Relaxed point defects in Sr2ZrTiN4 (P4/nmm)

Each is one defect in a periodic cell, named by the atoms that it adds and removes. Nearby atoms may have rearranged, and its site needn't be the most stable one. Unless it was free, the lattice is the bulk crystal's, which may come from another functional.

N in place of one Zr atom (N65Sr32Ti16Zr15, charge +1), loosely relaxed in r2SCAN:
128
Lattice="7.9133 7.9133 0 -7.9133 7.9133 0 0 0 16.0807" pbc="T T T"
N -0.981 0.991 0.019
N -2.966 2.97 0.021
N 0.989 2.962 0.024
N -4.946 4.949 0.027
N -0.991 4.945 0.016
N 2.971 4.943 0.019
N -6.924 6.933 0.015
N -2.971 6.924 0.032
N 0.991 6.924 0.016
N 4.951 6.922 0.025
N -4.954 8.904 0.013
N -0.987 8.9 0.005
N 2.969 8.9 0.008
N -2.967 10.88 0.025
N 0.992 10.878 0.009
N -0.987 12.859 0.024
Ti -0.992 2.97 0.653
Ti -4.947 6.926 0.654
Ti -0.986 6.924 0.658
Ti 2.968 6.924 0.658
Ti -4.943 10.881 0.652
Ti -0.985 10.876 0.656
Ti 2.967 10.877 0.656
Ti -0.988 14.837 0.652
Sr 0.99 0.991 2.403
N -0.969 2.948 2.493
N 2.944 2.949 2.491
Sr -2.97 4.948 2.53
N -4.971 6.948 2.493
N -0.99 6.924 2.486
N 2.976 6.916 2.487
N 6.948 6.948 2.491
N -0.981 10.872 2.483
N 2.968 10.879 2.484
Sr -2.956 12.851 2.53
Sr 0.986 4.931 2.579
Sr -2.987 8.905 2.574
Sr 0.999 8.892 2.562
Sr 4.963 8.904 2.576
Sr 0.987 12.873 2.573
Sr -1.116 3.107 5.032
Sr -4.823 6.806 5.028
Sr -0.98 6.924 5.013
Sr 2.963 6.93 5.015
Sr -0.967 10.87 5.009
Sr 2.949 10.866 5.011
Sr -4.816 11.006 5.03
Sr -1.111 14.709 5.028
N 0.989 0.993 5.243
N 0.995 4.846 5.193
N -2.98 4.949 5.155
N -3.048 8.902 5.182
N 0.995 8.886 5.175
N 5.047 8.905 5.188
N -2.959 12.853 5.156
N 0.992 12.938 5.183
N 0.977 1.013 6.383
Zr 0.99 4.914 7.241
Zr -2.982 4.957 7.211
Zr -2.997 8.902 7.226
Zr 0.998 8.889 7.208
Zr 4.98 8.903 7.234
Zr -2.955 12.852 7.211
Zr 0.991 12.885 7.227
N -2.98 2.985 7.988
N -4.946 4.948 8.023
N 2.99 4.946 7.982
N -1.011 4.961 7.975
N -2.977 6.923 8.02
N 0.995 6.914 8.05
N 4.957 6.91 7.993
N -0.988 8.893 8.003
N 2.98 8.894 8.028
N -2.955 10.883 8.011
N 0.995 10.87 8.011
N -0.989 12.847 8.018
N -4.89 8.917 8.148
N 0.982 14.789 8.111
N 0.982 3.069 8.243
N 6.841 8.917 8.22
Zr -0.998 6.918 8.846
Zr 2.985 6.909 8.844
Zr -0.985 10.875 8.844
Zr 2.972 10.884 8.846
Zr -0.983 2.965 8.892
Zr 2.951 2.951 8.885
Zr -4.984 6.962 8.868
Zr -0.96 14.862 8.877
N -1.032 3.008 10.933
N -4.953 6.924 10.912
N -0.988 6.917 10.878
N 2.979 6.914 10.877
N -4.91 10.892 10.928
N -0.982 10.87 10.876
N 2.97 10.876 10.878
N -0.99 14.811 10.919
Sr 0.977 1.013 10.979
Sr 0.994 4.926 11.071
Sr -2.981 4.958 11.073
Sr -2.981 8.897 11.071
Sr 0.993 8.895 11.073
Sr 4.969 8.899 11.07
Sr -2.958 12.857 11.075
Sr 0.992 12.868 11.075
Sr -0.989 2.972 13.501
Sr 2.965 2.967 13.5
Sr -4.954 6.934 13.494
Sr -0.988 6.926 13.499
Sr 2.972 6.923 13.498
Sr 6.93 6.929 13.496
Sr -0.982 10.875 13.498
Sr 2.966 10.877 13.499
N 0.986 0.994 13.593
N -2.974 4.952 13.618
N 0.991 4.953 13.624
N -2.963 8.902 13.622
N 0.992 8.899 13.611
N 4.944 8.901 13.623
N -2.962 12.858 13.618
N 0.991 12.855 13.623
Ti 0.989 0.992 15.408
Ti -2.971 4.949 15.437
Ti 0.991 4.949 15.445
Ti -2.965 8.901 15.443
Ti 0.992 8.9 15.435
Ti 4.945 8.902 15.444
Ti -2.963 12.858 15.437
Ti 0.991 12.857 15.444

N in place of one Zr atom (N65Sr32Ti16Zr15, charge -1), relaxed in r2SCAN:
128
Lattice="7.9133 7.9133 0 -7.9133 7.9133 0 0 0 16.0807" pbc="T T T"
N -0.989 0.998 0.048
N 0.982 2.97 0.05
N 2.988 4.928 0.005
N 1.01 6.91 0.04
N 4.966 6.905 0.012
N 2.984 8.882 0.033
N -2.95 10.862 0.045
N -0.969 12.842 0.041
N -4.954 4.954 0.058
N -2.976 6.934 0.061
Ti -4.961 6.94 0.643
Ti -1.003 2.983 0.657
Ti -0.975 6.917 0.659
Ti 2.994 6.899 0.668
Ti -0.958 10.849 0.651
Ti -4.94 10.876 0.652
Ti 2.976 10.867 0.659
Ti -0.982 14.832 0.652
Sr 0.975 1.005 2.427
N -0.994 2.973 2.494
Sr -2.995 4.972 2.541
N -0.974 6.911 2.488
N 3.01 6.883 2.5
N -4.998 6.977 2.478
N -4.957 10.847 2.489
N -0.945 10.837 2.477
N 2.982 10.863 2.487
Sr -2.924 12.817 2.55
N -0.953 14.85 2.489
Sr 0.997 4.903 2.624
Sr 1.041 8.849 2.582
Sr -2.972 8.897 2.581
Sr 4.992 8.894 2.625
Sr 0.997 12.862 2.582
Sr -4.879 6.855 5.016
Sr -0.971 6.917 5.041
Sr -0.929 10.82 5.014
Sr 2.978 10.863 5.041
Sr -1.164 3.148 5.085
N -3.047 5.024 5.137
Sr 3.021 6.873 5.062
Sr -4.818 10.982 5.066
N -2.89 12.784 5.147
Sr -1.084 14.71 5.068
N 0.998 4.763 5.213
N 1.074 8.819 5.182
N -3.018 8.892 5.152
N 5.136 8.897 5.215
N 1 12.904 5.152
N -6.882 8.871 5.26
N 0.927 1.051 6.402
Zr -3.06 5.04 7.2
Zr 1.056 8.837 7.22
Zr -3.004 8.913 7.207
Zr -2.887 12.779 7.209
Zr 0.98 12.889 7.208
Zr 0.98 4.909 7.291
Zr 4.992 8.912 7.291
N -3.044 3.054 7.841
N -1.075 5.03 7.828
N 3.035 4.893 7.87
N 5.002 6.857 7.883
N -0.942 8.852 7.92
N -4.967 9.002 7.915
N 1.04 10.83 7.936
N 0.892 14.852 7.913
N -5.006 5.015 8.118
N 1.035 6.872 8.135
N -3.039 6.988 8.127
N 3.025 8.856 8.121
N -2.906 10.841 8.108
N -0.95 12.793 8.093
N 0.92 3.281 8.625
N 6.623 8.972 8.624
Zr 3.05 6.844 8.834
Zr -1.015 6.926 8.835
Zr -5.101 7.078 8.798
Zr -0.929 10.818 8.847
Zr 2.969 10.904 8.835
Zr 2.943 2.944 8.883
Zr -0.96 14.859 8.881
Zr -1.084 3.066 8.955
Sr 0.896 1.083 10.916
N 3.049 6.844 10.859
N -1 6.934 10.867
N -5.071 7.045 10.852
N -0.917 10.808 10.882
N -4.852 10.862 10.932
N 2.965 10.891 10.866
N -0.964 14.74 10.929
N -1.181 3.159 10.988
Sr 0.981 4.905 11.008
Sr -2.997 8.91 11.037
Sr 1.041 8.854 11.033
Sr 4.991 8.907 11.011
Sr 0.983 12.881 11.036
Sr -3.059 5.04 11.059
Sr -2.901 12.795 11.058
Sr -5.011 6.991 13.439
Sr -1.04 3.021 13.49
Sr -0.984 6.919 13.46
Sr 3.009 6.888 13.459
Sr -0.949 10.841 13.469
Sr -4.945 10.875 13.468
Sr 2.974 10.875 13.46
Sr -0.982 14.84 13.467
N 0.946 1.034 13.588
N 1.002 4.947 13.624
N -3.027 5.006 13.621
N -2.959 8.888 13.617
N 1.028 8.864 13.602
N 4.948 8.892 13.625
N -2.933 12.827 13.622
N 1.005 12.851 13.616
Ti 0.968 1.012 15.401
Ti 0.997 4.946 15.443
Ti -2.994 4.974 15.437
Ti -2.961 8.895 15.436
Ti 1.017 8.876 15.428
Ti 4.949 8.896 15.444
Ti -2.941 12.835 15.439
Ti 0.998 12.853 15.436
N -2.973 2.979 16.074
N -0.999 4.953 16.069
N -6.932 6.941 16.06
N -4.963 8.911 16.057
N -0.969 8.882 16.058
N 1.01 10.861 16.064

N in place of one Zr atom (N65Sr32Ti16Zr15, charge -2, atomic moments summing to 0.6 μB), loosely relaxed in r2SCAN:
128
Lattice="7.9133 7.9133 0 -7.9133 7.9133 0 0 0 16.0807" pbc="T T T"
N -0.985 0.993 0.022
N -2.967 2.975 0.014
N 0.987 2.963 0.005
N 2.974 4.941 0.019
N -4.943 4.951 0.029
N -0.985 4.953 0.009
N -2.96 6.932 0.042
N 1.003 6.926 0.016
N 4.951 6.918 0.014
N -0.97 8.9 0.002
N 2.973 8.901 0.029
N -2.956 10.873 0.039
N 1.003 10.875 0.005
N -0.979 12.852 0.015
Ti -0.995 2.978 0.649
Ti -4.943 6.928 0.638
Ti -4.938 10.881 0.643
Ti -0.992 14.83 0.648
Ti -0.971 6.928 0.661
Ti 2.976 6.92 0.664
Ti -0.968 10.873 0.661
Ti 2.972 10.881 0.664
Sr -6.917 8.9 2.363
N -0.979 2.963 2.478
N -4.96 6.948 2.464
N -0.964 6.925 2.488
N 2.977 6.916 2.493
N -4.95 10.858 2.468
N -0.961 10.873 2.488
N 2.97 10.886 2.493
N -0.979 14.843 2.475
Sr 1 4.912 2.623
Sr -2.971 4.965 2.551
Sr -2.976 8.901 2.608
Sr 1.015 8.896 2.609
Sr 4.979 8.902 2.631
Sr -2.961 12.841 2.564
Sr 0.99 12.89 2.619
N -6.896 8.859 4.862
Sr 2.995 3.015 5.041
Sr -1.096 3.102 5.05
Sr -4.889 6.868 5.016
Sr -0.968 10.875 5.05
N -2.995 5.002 5.104
Sr -0.977 6.931 5.051
Sr 3.015 6.886 5.064
Sr 2.996 10.89 5.061
N -2.954 12.799 5.102
Sr -1.045 14.753 5.058
N 0.989 4.817 5.208
N -3.069 8.903 5.171
N 1.042 8.887 5.19
N 5.116 8.906 5.203
N 1.009 12.978 5.211
N 0.713 1.093 6.003
Zr -2.99 5.005 7.163
Zr -3.016 8.902 7.233
Zr 1.036 8.89 7.222
Zr -2.953 12.798 7.156
Zr 0.986 4.884 7.288
Zr 5.002 8.904 7.28
Zr 0.989 12.915 7.285
N -2.996 3.026 7.86
N 3.004 4.905 7.937
N -1.03 4.995 7.898
N 4.941 6.865 7.861
N -4.928 4.98 8.007
N -2.959 6.945 8.048
N 1.027 6.895 8.032
N -0.954 8.89 7.957
N -2.936 10.858 8.039
N 1.029 10.885 8.007
N -1.008 12.804 7.956
N -4.906 8.918 8.149
N 3.013 8.89 8.08
N 0.94 14.653 8.5
N 0.943 3.224 8.625
N 6.633 8.915 8.65
Zr -0.987 6.925 8.825
Zr 3.016 6.871 8.817
Zr -0.974 10.862 8.829
Zr 3.003 10.913 8.826
Zr -4.974 6.98 8.909
Zr -4.956 10.845 8.915
Zr -1.054 3.021 8.966
Zr 6.877 6.89 8.955
Sr 0.924 1.004 10.8
N 3 6.879 10.85
N -0.956 6.931 10.86
N -0.952 10.852 10.866
N 2.988 10.903 10.859
N -1.143 3.114 11.002
Sr 0.993 4.876 11.008
N -4.89 6.95 10.956
Sr 1.026 8.895 11.023
Sr 4.982 8.902 11.028
N -4.838 10.864 10.961
Sr 0.988 12.917 11.012
N -1.092 14.704 10.994
Sr -2.99 5.008 11.1
Sr -2.981 8.896 11.052
Sr -2.96 12.805 11.103
Sr -0.999 2.982 13.479
Sr -0.972 6.924 13.457
Sr 2.984 6.909 13.453
Sr -4.97 6.961 13.461
Sr -4.96 10.857 13.464
Sr -0.962 10.876 13.459
Sr 2.975 10.888 13.455
Sr -0.989 14.83 13.476
N 0.964 0.998 13.578
N -2.981 4.975 13.634
N 1.001 4.956 13.62
N -2.938 8.902 13.625
N 1.012 8.895 13.603
N 4.937 8.902 13.63
N -2.967 12.837 13.636
N 1.005 12.851 13.618
Ti 0.978 0.995 15.386
Ti 0.997 4.948 15.438
Ti -2.969 4.96 15.445
Ti -2.951 8.902 15.441
Ti 1.006 8.899 15.431
Ti 4.943 8.903 15.446
Ti -2.962 12.847 15.447
Ti 0.997 12.858 15.437
N -6.925 6.934 16.073
N -4.954 8.905 16.056

N in place of one Ti atom (N65Sr32Ti15Zr16, charge +1), loosely relaxed in r2SCAN:
128
Lattice="7.9133 7.9133 0 -7.9133 7.9133 0 0 0 16.0807" pbc="T T T"
N -0.99 4.991 0.055
N 1.004 6.965 0.071
N 1.004 10.84 0.073
N -0.99 12.814 0.05
N 1.037 3.185 0.22
N 1.04 14.616 0.226
N -4.772 8.901 0.325
Ti 2.997 6.951 0.629
Ti 2.997 10.852 0.63
Ti -0.892 3.143 0.672
Ti -4.93 6.936 0.702
Ti -0.998 6.949 0.673
Ti -4.932 10.866 0.697
Ti -0.999 10.855 0.671
Ti -0.891 14.66 0.672
N 3.013 6.965 2.447
Sr -6.828 8.904 2.418
N 3.017 10.838 2.447
N -0.966 2.976 2.478
N 3.028 3.046 2.521
N -4.885 6.844 2.526
N -1.006 6.952 2.489
N -1.009 10.853 2.488
N -0.964 14.826 2.478
Sr -2.958 4.958 2.638
Sr 1.037 4.967 2.612
Sr -2.999 8.901 2.63
Sr 0.971 8.905 2.604
Sr 4.971 8.899 2.608
Sr 1.037 12.835 2.61
Sr -2.961 12.85 2.639
Sr -0.947 2.958 4.997
Sr 2.95 2.963 5.025
Sr -4.955 6.933 5.032
Sr -1.003 6.93 5.024
Sr 2.986 6.938 5.008
Sr -0.993 10.878 5.025
Sr 2.976 10.867 5.011
Sr -0.955 14.85 4.998
N -2.97 4.939 5.218
N 4.944 4.949 5.219
N 0.99 4.97 5.21
N -6.919 8.901 5.196
N -2.988 8.908 5.233
N 0.986 8.9 5.194
N 4.955 8.906 5.205
N 0.992 12.846 5.208
Zr 0.98 0.989 7.217
Zr -2.977 4.945 7.237
Zr 4.937 4.948 7.239
Zr 0.98 4.957 7.23
Zr -2.992 8.903 7.248
Zr 0.98 8.905 7.219
Zr 4.951 8.903 7.229
Zr 0.981 12.849 7.227
N 0.977 2.97 8.05
N -1.005 8.903 8.038
N 2.964 8.903 8.027
N -0.987 0.989 8.078
N 2.955 4.95 8.066
N -0.999 4.955 8.062
N -2.988 6.923 8.092
N 0.976 6.933 8.066
N 4.939 6.926 8.076
N -4.974 8.903 8.09
N -2.99 10.883 8.092
N 0.976 10.874 8.069
N 4.94 10.88 8.075
N -0.998 12.851 8.059
N 2.955 12.856 8.065
N 0.977 14.834 8.051
Zr -0.996 2.977 8.879
Zr 2.943 2.97 8.894
Zr -4.969 6.922 8.892
Zr -1.003 6.932 8.891
Zr 2.952 6.929 8.881
Zr -1.004 10.873 8.89
Zr 2.953 10.876 8.88
Zr -0.997 14.828 8.879
N 2.907 2.949 10.932
N -0.97 2.956 10.912
N -5.001 6.94 10.93
N -1.019 6.93 10.917
N 2.948 6.914 10.904
N -1.016 10.874 10.916
N 2.945 10.891 10.904
N -0.976 14.848 10.912
Sr 0.968 0.985 10.971
Sr 4.905 4.907 11.023
Sr -3.007 4.977 11.024
Sr 4.936 8.905 11.028
Sr 0.969 4.951 11.089
Sr -3.026 8.905 11.092
Sr 0.957 8.9 11.063
Sr 0.969 12.858 11.095
Sr -1.142 3.159 13.439
Sr -1.14 14.642 13.438
Sr 3.022 3.046 13.547
Sr -4.891 6.842 13.545
Sr 2.914 6.926 13.463
Sr -1.029 6.959 13.505
N 4.969 8.9 13.523
Sr -1.032 10.847 13.505
Sr 2.918 10.88 13.464
N 0.973 4.916 13.632
N -2.97 4.962 13.591
N -3.1 8.902 13.626
N 0.931 8.904 13.599
N -2.974 12.843 13.591
N 0.975 12.888 13.634
N 0.909 0.995 13.731
N 0.233 0.987 14.7
Ti 4.839 8.901 15.342
Ti -2.967 4.957 15.434
Ti 0.958 8.903 15.422
Ti -2.968 12.846 15.434
Ti 1.028 4.994 15.474
Ti -3 8.902 15.474
Ti 1.028 12.811 15.475
N -0.533 0.981 15.599
N 2.981 8.902 15.897
N 3.04 5.051 16.027
N -2.953 6.882 16.007
N -2.955 10.921 16.009
N 3.043 12.752 16.028
N -2.816 2.841 16.057
N 5.096 7.046 16.057
N -1.011 8.903 16.071

N in place of one Ti atom (N65Sr32Ti15Zr16, charge -1), loosely relaxed in r2SCAN:
128
Lattice="7.9133 7.9133 0 -7.9133 7.9133 0 0 0 16.0807" pbc="T T T"
N 0.985 3.124 0.228
N -4.79 8.901 0.225
N 6.756 8.902 0.248
N 0.986 14.678 0.234
Ti -0.996 6.917 0.628
Ti 2.973 6.915 0.629
Ti -0.996 10.885 0.627
Ti 2.974 10.887 0.627
Ti -0.989 2.965 0.666
Ti 2.963 2.964 0.662
Ti -4.95 6.927 0.663
Ti 6.924 6.925 0.664
Sr 0.986 0.992 2.177
N -1.04 3.021 2.494
N 3.013 3.014 2.491
N -4.9 6.878 2.492
N -0.997 6.919 2.458
N 2.977 6.913 2.459
N 6.872 6.871 2.492
N -0.994 10.882 2.457
N 2.973 10.889 2.457
Sr -2.967 4.947 2.588
Sr 0.985 4.921 2.561
Sr -2.997 8.903 2.561
Sr 0.994 8.899 2.553
Sr 4.97 8.906 2.564
Sr -2.963 12.854 2.588
Sr 0.984 12.885 2.561
Sr -0.962 2.943 4.971
Sr -0.991 6.915 4.98
Sr 2.971 6.925 4.981
Sr -4.983 6.964 4.974
Sr -4.976 10.844 4.971
Sr -0.997 10.892 4.979
Sr 2.978 10.881 4.979
Sr -0.954 14.863 4.972
N 0.983 0.993 5.22
N 0.994 4.938 5.207
N 4.941 4.947 5.202
N -2.973 4.952 5.202
N -2.971 8.901 5.206
N 0.986 8.906 5.178
N 4.958 8.9 5.209
N 0.995 12.864 5.205
Zr 0.989 0.989 7.226
Zr -2.967 4.947 7.216
Zr 0.99 4.943 7.226
Zr 4.947 4.946 7.216
Zr -2.971 8.903 7.224
Zr 0.991 8.904 7.201
Zr 4.951 8.903 7.227
Zr 0.99 12.863 7.223
N 0.991 6.926 8.046
N -0.987 8.902 8.034
N 2.967 8.902 8.038
N 0.991 10.88 8.046
N -0.985 0.989 8.082
N -2.968 2.97 8.067
N 0.99 2.964 8.087
N -4.944 4.944 8.058
N -0.99 4.949 8.057
N 2.97 4.948 8.057
N -6.923 6.926 8.089
N -2.965 6.924 8.068
N 4.945 6.922 8.067
N -4.948 8.902 8.079
N -2.964 10.882 8.069
N -0.989 12.856 8.058
Zr -0.993 2.974 8.884
Zr 2.973 2.973 8.883
Zr -4.94 6.919 8.885
Zr -0.983 6.929 8.881
Zr 2.964 6.928 8.883
Zr 6.919 6.918 8.884
Zr -0.982 10.874 8.882
Zr 2.964 10.876 8.882
Sr 0.986 0.992 10.907
N -0.975 2.954 10.915
N -4.965 6.942 10.917
N -0.987 6.919 10.907
N 2.968 6.924 10.909
N -4.959 10.859 10.915
N -0.994 10.884 10.908
N 2.973 10.88 10.908
N -0.97 14.848 10.917
Sr -2.97 4.949 11.045
Sr 4.939 4.946 11.045
Sr 0.994 4.921 11.106
Sr -2.985 8.896 11.106
Sr 0.987 8.906 11.091
Sr 4.971 8.899 11.108
Sr 0.993 12.874 11.109
Sr -1.101 3.079 13.538
Sr 3.078 3.081 13.537
Sr -4.833 6.812 13.539
Sr 6.812 6.813 13.541
Sr -0.988 6.929 13.529
Sr 2.967 6.923 13.53
Sr -0.982 10.872 13.53
Sr 2.964 10.877 13.529
N 0.988 4.846 13.605
N -2.968 4.947 13.565
N -6.916 8.905 13.582
N -3.068 8.903 13.605
N 0.993 8.9 13.602
N 5.049 8.902 13.608
N -2.965 12.855 13.565
N 0.988 12.959 13.607
N -6.919 8.904 14.736
Ti -2.968 4.947 15.425
Ti 0.99 8.902 15.437
Ti -2.968 12.857 15.425
Ti 0.988 4.927 15.461
Ti -2.987 8.901 15.462
Ti 4.963 8.902 15.464
Ti 0.988 12.877 15.463
N -2.986 2.989 16.015
N -4.926 4.93 16.023
N -1.01 4.964 16.019
N 2.986 4.96 16.023
N -2.949 6.905 16.022
N 4.925 6.901 16.015
N -2.95 10.898 16.022
N -1.011 12.838 16.019
N 0.99 6.927 16.076
N -0.983 8.901 16.072
N 2.965 8.901 16.076
N 0.99 10.877 16.077

N in place of one Ti atom (N65Sr32Ti15Zr16, charge -3, atomic moments summing to 1.2 μB), loosely relaxed in r2SCAN:
128
Lattice="7.9133 7.9133 0 -7.9133 7.9133 0 0 0 16.0807" pbc="T T T"
N 0.988 6.93 0.013
N -0.984 8.901 0.009
N 2.96 8.902 0.008
N 0.989 10.874 0.014
N 0.992 3.164 0.343
N 6.733 8.902 0.329
N 0.992 14.641 0.337
N -4.738 8.902 0.363
Ti -1 6.912 0.644
Ti 2.978 6.914 0.641
Ti -0.999 10.892 0.641
Ti 2.978 10.89 0.642
Ti -0.982 2.962 0.703
Ti -4.948 6.928 0.705
Ti -4.948 10.876 0.706
Ti -0.982 14.842 0.704
Sr -6.923 8.901 2.156
N -1.059 3.033 2.537
N 3.039 3.045 2.539
N -4.875 6.845 2.539
N -0.988 6.927 2.478
N 2.967 6.924 2.475
N 6.855 6.858 2.538
Sr 0.993 8.905 2.548
N -0.99 10.879 2.475
N 2.97 10.882 2.477
Sr -2.964 4.946 2.571
Sr 0.989 4.913 2.561
Sr 4.946 4.947 2.572
Sr -3.002 8.903 2.564
Sr 4.979 8.902 2.56
Sr 0.99 12.891 2.561
Sr -0.961 2.944 4.987
Sr 2.945 2.948 4.987
Sr -1.003 6.913 4.98
Sr 2.978 6.918 4.974
Sr -4.974 6.95 4.986
Sr 6.957 6.956 4.988
Sr -0.998 10.889 4.976
Sr 2.972 10.885 4.976
N 0.992 0.995 5.227
N -2.971 4.943 5.185
N 0.989 4.947 5.204
N 4.95 4.95 5.185
N -2.974 8.903 5.206
N 0.985 8.899 5.194
N 4.95 8.904 5.205
N 0.988 12.861 5.204
Zr 0.988 0.989 7.229
Zr -2.968 4.947 7.195
Zr 0.988 4.946 7.219
Zr 4.945 4.945 7.196
Zr -2.971 8.902 7.22
Zr 0.988 8.903 7.218
Zr 4.947 8.903 7.219
Zr 0.988 12.859 7.218
N -0.993 4.957 8.02
N 2.969 4.956 8.02
N -2.96 6.921 8.032
N 4.935 6.921 8.029
N -0.99 8.903 8.048
N 2.965 8.902 8.047
N -2.958 10.883 8.032
N 4.935 10.884 8.029
N -0.993 12.846 8.019
N 2.969 12.848 8.019
N 0.988 2.97 8.082
N 0.988 6.926 8.06
N -4.946 8.902 8.078
N 6.922 8.902 8.076
N 0.987 10.878 8.06
N 0.988 14.835 8.08
Zr -1.014 2.992 8.862
Zr 2.989 2.991 8.864
Zr -4.925 6.9 8.865
Zr -0.991 6.924 8.881
Zr 2.967 6.923 8.881
Zr -0.991 10.88 8.884
Zr 2.967 10.881 8.879
Zr -1.013 14.812 8.861
Sr 0.981 0.984 10.706
N -1.024 3 10.871
N 2.997 3 10.873
N -4.914 6.885 10.874
N -0.987 6.931 10.904
N 2.961 6.929 10.905
N -0.988 10.872 10.907
N 2.963 10.874 10.903
N -1.026 14.797 10.87
Sr -2.964 4.943 11.123
Sr 0.985 4.918 11.133
Sr 4.943 4.945 11.121
Sr -3.002 8.899 11.128
Sr 0.988 8.903 11.12
Sr 4.976 8.899 11.132
Sr 0.985 12.882 11.13
N 0.961 0.984 13.004
Sr -0.935 2.914 13.545
Sr -4.998 6.978 13.545
Sr 6.977 6.977 13.544
Sr -4.997 10.828 13.544
N -2.967 4.942 13.588
N 0.989 4.857 13.632
N 4.95 4.949 13.587
Sr -1.018 6.893 13.551
Sr 2.995 6.896 13.552
N -3.059 8.902 13.63
N 0.988 8.901 13.617
N 5.032 8.902 13.63
Sr -1.015 10.908 13.553
Sr 2.993 10.905 13.551
N 0.989 12.946 13.63
N -6.859 8.915 14.262
Ti -2.967 4.944 15.424
Ti 4.947 4.947 15.424
Ti 0.988 8.902 15.448
Ti 0.99 4.933 15.493
Ti -2.979 8.902 15.493
Ti 4.958 8.902 15.491
Ti 0.99 12.87 15.492
N 2.989 4.971 16.046
N -2.942 6.902 16.044
N -2.942 10.902 16.042
N 4.921 10.899 16.05
N 2.988 12.833 16.047
N -1.009 4.968 16.052
N 4.923 6.905 16.051
N -1.008 12.837 16.053

N in place of one Ti atom (N65Sr32Ti15Zr16, charge -5), loosely relaxed in r2SCAN:
128
Lattice="7.9133 7.9133 0 -7.9133 7.9133 0 0 0 16.0807" pbc="T T T"
N 0.988 6.931 0.015
N -0.986 8.902 0.019
N 2.962 8.902 0.014
N 0.988 10.873 0.012
N 0.99 3.165 0.386
N -4.741 8.902 0.403
N 6.723 8.902 0.398
N 0.99 14.635 0.392
Ti -0.997 6.917 0.644
Ti 2.974 6.917 0.644
Ti -0.997 10.888 0.642
Ti 2.975 10.887 0.643
Ti -0.994 2.971 0.715
Ti -4.94 6.919 0.716
Ti 6.92 6.92 0.715
Ti -4.94 10.884 0.715
Sr 0.989 0.989 2.083
N -0.981 6.931 2.49
N 2.954 6.936 2.49
Sr 0.983 8.906 2.541
N -0.984 10.875 2.488
N 2.957 10.869 2.489
N -1.082 3.059 2.559
N 3.062 3.063 2.558
Sr -2.968 4.944 2.559
Sr 0.99 4.91 2.553
Sr 4.943 4.952 2.559
N -4.851 6.828 2.559
N 6.832 6.83 2.559
Sr -3.001 8.901 2.556
Sr 4.984 8.9 2.556
Sr 0.992 12.89 2.553
Sr -0.956 2.936 4.983
Sr 2.934 2.943 4.982
Sr -1.001 6.919 4.97
Sr 2.982 6.91 4.971
Sr -4.973 6.953 4.983
Sr 6.951 6.962 4.982
Sr -0.993 10.888 4.969
Sr 2.973 10.898 4.97
N -2.964 4.944 5.178
N 0.987 4.955 5.198
N -6.92 8.902 5.216
N -2.962 8.907 5.198
N 0.994 8.9 5.202
N 4.934 8.908 5.199
N -2.963 12.857 5.178
N 0.986 12.86 5.198
Zr -2.967 4.944 7.183
Zr 4.947 4.949 7.184
Zr 0.989 4.951 7.21
Zr -6.921 8.903 7.212
Zr -2.959 8.903 7.209
Zr 0.987 8.903 7.225
Zr 4.938 8.903 7.211
Zr 0.989 12.855 7.209
N -0.993 4.958 8.004
N 2.971 4.959 8.001
N -2.952 6.92 8.007
N 4.93 6.922 8.016
N -4.935 8.903 8.038
N 6.917 8.902 8.031
N -2.952 10.886 8.009
N 4.93 10.883 8.015
N -0.992 12.846 8.003
N 2.971 12.845 8.001
N 0.991 14.832 8.05
N 0.991 2.974 8.05
N 0.987 6.927 8.064
N -0.985 8.902 8.066
N 2.96 8.902 8.06
N 0.988 10.879 8.063
Zr -1.012 2.989 8.845
Zr -4.92 6.901 8.845
Zr 6.902 6.902 8.844
Zr -4.921 10.904 8.846
Zr -0.993 6.919 8.887
Zr 2.969 6.92 8.886
Zr -0.993 10.885 8.886
Zr 2.969 10.884 8.885
Sr -6.917 8.906 10.687
N -1.046 3.019 10.84
N -4.89 6.865 10.84
N -4.886 10.937 10.841
N -1.04 14.782 10.84
N -0.992 6.918 10.906
N 2.959 6.928 10.906
N -0.99 10.881 10.906
N 2.958 10.869 10.905
Sr 0.99 4.88 11.149
Sr -3.03 8.899 11.145
Sr 0.977 8.898 11.125
Sr 5.012 8.898 11.15
Sr 0.993 12.916 11.149
Sr -2.973 4.935 11.154
Sr 4.946 4.954 11.153
N 0.992 0.992 12.901
Sr 7.083 7.085 13.547
Sr -0.828 2.804 13.551
N -2.966 4.944 13.597
N 0.989 4.874 13.643
Sr -1.027 6.884 13.56
Sr 3.009 6.882 13.559
Sr -5.105 7.085 13.552
N -3.038 8.903 13.642
N 0.991 8.901 13.611
N 5.017 8.903 13.645
Sr -5.104 10.72 13.554
Sr -1.026 10.918 13.559
Sr 3.008 10.922 13.558
N -2.965 12.859 13.597
N 0.988 12.931 13.643
N -6.923 8.893 14.205
Ti -2.967 4.945 15.429
Ti 4.946 4.946 15.429
Ti 0.988 8.902 15.45
Ti 0.989 4.932 15.511
Ti -2.979 8.902 15.509
Ti 4.957 8.902 15.511
Ti 0.99 12.87 15.511
N -1.009 4.971 16.072
N 2.987 4.972 16.07
N -2.944 6.902 16.058
N 4.923 6.903 16.066
N -2.945 10.903 16.061
N 4.923 10.901 16.068
N -1.009 12.834 16.069
N 2.988 12.832 16.07
